Na2PtBr6 (R-3)

Na2PtBr6 was built from Na2PtI6 (R-3; itself a constructed crystal) by replacing I by Br.

Our DFT code relaxed the cell in r2SCAN+D3(BJ), with our DFT code's soft PAW datasets, plane waves to 500 eV, Gaussian smearing of 0.02 eV. A copy was also relaxed with the hybrid HSE06+D3(BJ) (our DFT code) and rVV10 (our DFT code).

Computing times, on virtual CPUs of a shared AMD EPYC server
Method | k-points | One run
r2SCAN+D3(BJ) (our DFT code) | 4×4×4 | 80 s on 1 CPU
r2SCAN+D3(BJ) (GPAW) | 4×4×4 | not given
rVV10 (our DFT code) | 4×4×4 | 31 s on 1 CPU
r2SCAN (GPAW) | 4×4×4 | not given
DD-r2SCANH (VASP) | 2×2×2 | not given
HSE06+D3(BJ) (our DFT code) | 2×2×2 | 26 s on 1 CPU
One run is the wall time to compute the 9-atom cell from scratch, at fixed geometry with those k-points, plus any analysis of its bands, orbitals and charges, which differs between methods. One run of DD-r2SCANH (VASP) leaves out the run for its permittivity. Semilocal runs correct the energies, forces and stresses of HSE06+D3(BJ) (our DFT code) for a coarse k-mesh, and a single run's time leaves them out.

Spin-orbit coupling is left out of the properties listed below, though the crystal holds Pt. The formation energy's elemental references include the Br2 molecule. HSE06+D3(BJ) (our DFT code): In tests on layered crystals, this functional made a layer's own lattice about 1% too small, and put the layers about 3% too close. The HSE06+D3(BJ) k-mesh is coarse, which can put its gap about 0.05 eV off.

data_Na2PtBr6
_symmetry_space_group_name_H-M 'R-3'
_symmetry_Int_Tables_number 148
_cell_length_a 7.019
_cell_length_b 7.019
_cell_length_c 17.446
_cell_angle_alpha 90
_cell_angle_beta 90
_cell_angle_gamma 120
loop_
_atom_site_label
_atom_site_fract_x
_atom_site_fract_y
_atom_site_fract_z
Na1 0 0 0.3085
Br1 0.0441 0.308 0.0832
Pt1 0 0 0

Na has 6 Br at 2.93 to 2.98 Å; Pt has 6 Br at 2.49 Å.

At 0 K, r2SCAN+D3(BJ) finds no imaginary vibration at the zone centre.

Property | r2SCAN+D3(BJ) | HSE06+D3(BJ) | rVV10
Band gap (eV) | 1.92 | 2.63 | 1.43
Formation energy (eV/atom) | −1.204 | −1.172 | −1.145
Volume per atom (Å³) | 27.57 | 26.48 | 27.76
Bulk modulus (GPa) | n/a | 19 | 20
Harmonic-mean electron mass (m_e) | 1.636 | 1.323 | 1.761
Harmonic-mean hole mass (m_e) | n/a | 0.87 | n/a

In r2SCAN+D3(BJ) the gap is direct; the valence edge is mainly Br p and Pt d; the conduction edge is mainly Br p and Pt d. The hybrid DD-r2SCANH in the program VASP disagrees on the band gap, giving 3.35 eV. SCAN+rVV10 in the program VASP has no result, as its relaxation didn't settle in 14 steps.